Relaxed structures: In0.375Ga0.625As0.1875Sb0.8125/In0.375Al0.625As0.25Sb0.75 on In0.25Al0.75Sb(001)

Each layer is strained to the substrate's lattice, and an alloy is one quasirandom cell.

Bulk In0.375Ga0.625As0.1875Sb0.8125, strained in its (001) plane (3 As, 10 Ga, 6 In and 13 Sb atoms), relaxed in r2SCAN+rVV10:
32
Lattice="8.8459 0 0 0 8.8459 0 0 0 12.2262" pbc="T T T"
Ga 4.364 4.449 0.697
Ga 0.057 4.462 0.675
In 0.127 8.803 0.806
In 4.29 8.817 0.831
Sb 6.65 4.405 2.14
Sb 6.647 0.025 2.321
Sb 2.195 4.52 2.259
As 2.193 8.757 2.439
Ga 2.198 6.696 3.801
In 2.128 2.164 3.874
In 6.636 6.604 3.892
In 6.745 2.243 3.98
Sb 0.127 6.643 5.434
Sb 4.288 6.656 5.424
As 0.051 2.192 5.541
Sb 4.399 2.199 5.522
Ga 0.061 4.347 6.835
Ga 0.12 0.06 6.931
Ga 4.371 4.453 6.899
Ga 4.292 8.824 6.996
Sb 6.65 4.495 8.28
Sb 6.641 8.769 8.324
As 2.196 0.018 8.414
Sb 2.201 4.404 8.392
Ga 2.209 2.135 9.815
Ga 2.195 6.71 9.781
In 6.629 2.219 9.924
Ga 6.651 6.622 9.863
Sb 0.028 6.589 11.323
Sb 4.396 6.59 11.323
Sb 0.134 2.257 11.44
Sb 4.281 2.256 11.444

Bulk In0.375Al0.625As0.25Sb0.75, strained in its (001) plane (10 Al, 4 As, 6 In and 12 Sb atoms), relaxed in r2SCAN+rVV10:
32
Lattice="8.8459 0 0 0 8.8459 0 0 0 12.1792" pbc="T T T"
Al 4.382 4.545 0.662
In 4.389 8.756 0.719
In 0.022 4.441 0.771
In 0.02 8.826 0.838
Sb 6.498 4.469 2.323
Sb 2.338 4.468 2.375
Sb 6.587 8.818 2.442
Sb 2.249 8.82 2.49
Al 6.573 2.238 3.849
Al 2.263 2.238 3.861
Al 2.352 6.626 3.971
Al 6.488 6.625 3.959
Sb 0.004 2.275 5.307
Sb 0.007 6.566 5.29
Sb 4.411 2.185 5.425
As 4.411 6.672 5.415
Al 4.394 4.537 6.736
Al 0.045 4.442 6.845
Al 4.406 8.744 6.905
In 0.036 8.814 6.97
Sb 6.607 4.449 8.189
Sb 2.259 4.447 8.349
As 6.503 8.794 8.255
As 2.366 8.796 8.411
Al 2.276 2.101 9.736
In 6.578 2.125 9.746
Al 2.346 6.715 9.849
In 6.511 6.691 9.855
Sb 0.089 2.168 11.278
Sb 0.089 6.673 11.277
Sb 4.334 2.282 11.394
As 4.319 6.574 11.376

A superlattice of the two layers (15 Al, 10 As, 13 Ga, 20 In and 38 Sb atoms), relaxed in r2SCAN:
96
Lattice="8.8459 0 0 0 8.8459 0 0 0 36.6146" pbc="T T T"
Ga 8.841 4.443 0.778
Ga 4.412 4.512 0.761
In 0.107 8.832 0.767
In 4.32 8.762 0.798
Sb 6.652 0.018 2.322
Sb 6.635 4.428 2.252
Sb 2.198 4.514 2.261
As 2.195 8.769 2.381
Ga 2.187 6.714 3.766
In 2.147 2.155 3.855
In 6.646 6.64 3.944
In 6.727 2.223 3.999
Sb 0.148 6.656 5.436
Sb 4.268 6.668 5.409
As 0.06 2.186 5.514
Sb 4.389 2.191 5.531
Ga 0.068 4.343 6.809
Ga 0.128 0.069 6.913
Ga 4.362 4.46 6.88
Ga 4.282 8.82 6.986
Sb 6.652 4.496 8.247
Sb 6.642 8.769 8.287
As 2.193 0.019 8.388
Sb 2.197 4.405 8.374
Ga 2.19 6.72 9.746
Ga 2.207 2.125 9.775
Ga 6.654 6.627 9.822
In 6.629 2.214 9.885
Sb 0.029 6.606 11.282
Sb 4.393 6.599 11.27
Sb 0.138 2.236 11.395
Sb 4.276 2.244 11.391
Ga 4.347 4.447 12.835
Ga 0.073 4.459 12.81
In 0.123 8.8 13.024
In 4.291 8.816 13.015
Sb 6.65 4.398 14.214
Sb 2.192 4.52 14.408
Sb 6.63 0.029 14.527
As 2.208 8.752 14.647
In 2.133 2.185 16.048
In 6.615 6.542 15.998
Ga 2.217 6.67 15.985
In 6.737 2.31 16.105
Sb 0.089 6.607 17.534
Sb 4.322 6.535 17.596
As 0.023 2.237 17.659
Sb 4.42 2.321 17.668
In 8.845 0.043 19.152
In 0.036 4.379 19.225
Al 4.388 4.442 19.231
In 4.427 8.834 19.183
Sb 6.535 4.45 20.811
Sb 2.314 4.432 20.865
Sb 2.214 8.842 20.86
Sb 6.635 8.83 20.873
Al 2.243 2.204 22.318
Al 6.6 2.223 22.311
Al 2.34 6.65 22.363
Al 6.508 6.635 22.385
Sb 0.018 6.572 23.712
Sb 4.413 2.173 23.842
Sb 0.009 2.268 23.772
As 4.406 6.681 23.802
Al 4.39 4.542 25.125
Al 0.05 4.453 25.268
Al 4.405 8.738 25.305
In 0.04 8.805 25.395
Sb 6.6 4.454 26.585
As 6.497 8.789 26.643
Sb 2.268 4.453 26.753
As 2.375 8.792 26.806
Al 2.28 2.094 28.117
In 6.574 2.117 28.125
Al 2.353 6.724 28.238
In 6.505 6.701 28.241
Sb 0.089 2.146 29.644
Sb 0.089 6.7 29.644
Sb 4.332 2.27 29.769
As 4.321 6.59 29.756
Al 4.388 4.546 31.176
In 0.011 4.442 31.259
In 4.38 8.759 31.294
In 0.026 8.826 31.42
Sb 2.323 4.473 32.835
Sb 6.505 4.464 32.812
Sb 6.58 8.818 33.014
Sb 2.253 8.81 33.088
Al 2.249 2.296 34.357
Al 6.582 2.271 34.368
Al 2.343 6.555 34.497
Al 6.487 6.583 34.472
Sb 0.011 2.325 35.806
Sb 8.839 6.526 35.802
Sb 4.397 2.309 35.899
As 4.414 6.535 35.903
